Relaxed structures: ZrIr4Sn6

Films of ZrIr4Sn6 with (001) faces were cut to different thicknesses. Each has the bulk's composition, and bare surfaces. Indices refer to the conventional cell of the ordered crystal (I-42m). The in-plane lattice was held at the bulk's, and all atoms relaxed.

ZrIr4Sn6 (I-42m), relaxed in PBEsol (VASP):
{"group": "I-42m", "cell": {"a": 6.897, "c": 9.619}, "sites": [["Ir", "8i", 0.1914, 0.1914, 0.4289], ["Sn", "4c", 0, 0.5, 0], ["Sn", "8i", 0.154, 0.154, 0.7117], ["Zr", "2a", 0, 0, 0]]}

The (001) surface of ZrIr4Sn6 (I-42m), 4.8 Å film, relaxed in r2SCAN (VASP):
11
Lattice="6.9446 0 0 0 6.9446 0 0 0 17.0718" pbc="T T F"
Sn 5.849 1.095 6.477
Sn 1.095 5.849 6.477
Ir 1.339 1.339 7.94
Ir 5.606 5.606 7.94
Sn 3.472 0 8.536
Sn 0 3.472 8.536
Zr 3.472 3.472 8.536
Ir 5.606 1.339 9.132
Ir 1.339 5.606 9.132
Sn 1.095 1.095 10.594
Sn 5.849 5.849 10.594

The (001) surface of ZrIr4Sn6 (I-42m), 4.8 Å film, relaxed in PBEsol (VASP):
11
Lattice="6.8973 0 0 0 6.8973 0 0 0 17.0718" pbc="T T F"
Sn 5.792 1.105 6.481
Sn 1.105 5.792 6.481
Ir 1.314 1.314 7.929
Ir 5.583 5.583 7.929
Sn 3.449 0 8.536
Sn 0 3.449 8.536
Zr 3.449 3.449 8.536
Ir 5.583 1.314 9.143
Ir 1.314 5.583 9.143
Sn 1.105 1.105 10.591
Sn 5.792 5.792 10.591

The (001) surface of ZrIr4Sn6 (I-42m), 9.6 Å film, relaxed in r2SCAN (VASP):
22
Lattice="6.9446 0 0 0 6.9446 0 0 0 21.8814" pbc="T T F"
Sn 5.821 1.124 6.305
Sn 1.124 5.821 6.305
Ir 1.116 1.116 7.911
Ir 5.828 5.828 7.911
Sn 3.472 0 8.189
Sn 0 3.472 8.189
Zr 3.472 3.472 8.649
Ir 5.472 1.472 9.174
Ir 1.472 5.472 9.174
Sn 1.063 1.063 10.502
Sn 5.882 5.882 10.502
Sn 4.535 2.409 11.379
Sn 2.409 4.535 11.379
Ir 2 2 12.708
Ir 4.945 4.945 12.708
Zr 0 0 13.232
Sn 3.472 0 13.692
Sn 0 3.472 13.692
Ir 4.588 2.356 13.97
Ir 2.356 4.588 13.97
Sn 2.349 2.349 15.576
Sn 4.596 4.596 15.576

The (001) surface of ZrIr4Sn6 (I-42m), 9.6 Å film, relaxed in PBEsol (VASP):
22
Lattice="6.8973 0 0 0 6.8973 0 0 0 21.8814" pbc="T T F"
Sn 5.762 1.135 6.305
Sn 1.135 5.762 6.305
Ir 1.088 1.088 7.909
Ir 5.809 5.809 7.909
Sn 3.449 0 8.195
Sn 0 3.449 8.195
Zr 3.449 3.449 8.672
Ir 5.445 1.453 9.181
Ir 1.453 5.445 9.181
Sn 1.067 1.067 10.499
Sn 5.83 5.83 10.499
Sn 4.516 2.381 11.382
Sn 2.381 4.516 11.382
Ir 1.996 1.996 12.7
Ir 4.901 4.901 12.7
Zr 0 0 13.21
Sn 3.449 0 13.687
Sn 0 3.449 13.687
Ir 4.537 2.361 13.973
Ir 2.361 4.537 13.973
Sn 2.314 2.314 15.576
Sn 4.584 4.584 15.576

The (001) surface of ZrIr4Sn6 (I-42m), 14.4 Å film, relaxed in r2SCAN (VASP):
33
Lattice="6.9446 0 0 0 6.9446 0 0 0 26.691" pbc="T T F"
Sn 5.816 1.128 6.265
Sn 1.128 5.816 6.265
Ir 1.103 1.103 7.886
Ir 5.841 5.841 7.886
Sn 3.472 0 8.156
Sn 0 3.472 8.156
Zr 3.472 3.472 8.548
Ir 5.481 1.464 9.164
Ir 1.464 5.481 9.164
Sn 1.062 1.062 10.49
Sn 5.882 5.882 10.49
Sn 4.53 2.415 11.329
Sn 2.415 4.53 11.329
Ir 2.101 2.101 12.662
Ir 4.844 4.844 12.662
Zr 0 0 13.345
Sn 3.472 0 13.345
Sn 0 3.472 13.345
Ir 4.844 2.101 14.029
Ir 2.101 4.844 14.029
Sn 2.415 2.415 15.362
Sn 4.53 4.53 15.362
Sn 5.882 1.062 16.201
Sn 1.062 5.882 16.201
Ir 1.464 1.464 17.527
Ir 5.481 5.481 17.527
Zr 3.472 3.472 18.143
Sn 3.472 0 18.535
Sn 0 3.472 18.535
Ir 5.841 1.103 18.805
Ir 1.103 5.841 18.805
Sn 1.128 1.128 20.426
Sn 5.816 5.816 20.426

The (001) surface of ZrIr4Sn6 (I-42m), 14.4 Å film, relaxed in PBEsol (VASP):
33
Lattice="6.8973 0 0 0 6.8973 0 0 0 26.691" pbc="T T F"
Sn 5.758 1.139 6.27
Sn 1.139 5.758 6.27
Ir 1.077 1.077 7.891
Ir 5.821 5.821 7.891
Sn 3.449 0 8.163
Sn 0 3.449 8.163
Zr 3.449 3.449 8.562
Ir 5.453 1.444 9.172
Ir 1.444 5.453 9.172
Sn 1.068 1.068 10.5
Sn 5.829 5.829 10.5
Sn 4.516 2.381 11.333
Sn 2.381 4.516 11.333
Ir 2.11 2.11 12.661
Ir 4.787 4.787 12.661
Zr 0 0 13.345
Sn 3.449 0 13.345
Sn 0 3.449 13.345
Ir 4.787 2.11 14.03
Ir 2.11 4.787 14.03
Sn 2.381 2.381 15.358
Sn 4.516 4.516 15.358
Sn 5.829 1.068 16.191
Sn 1.068 5.829 16.191
Ir 1.444 1.444 17.519
Ir 5.453 5.453 17.519
Zr 3.449 3.449 18.129
Sn 3.449 0 18.528
Sn 0 3.449 18.528
Ir 5.821 1.077 18.8
Ir 1.077 5.821 18.8
Sn 1.139 1.139 20.421
Sn 5.758 5.758 20.421
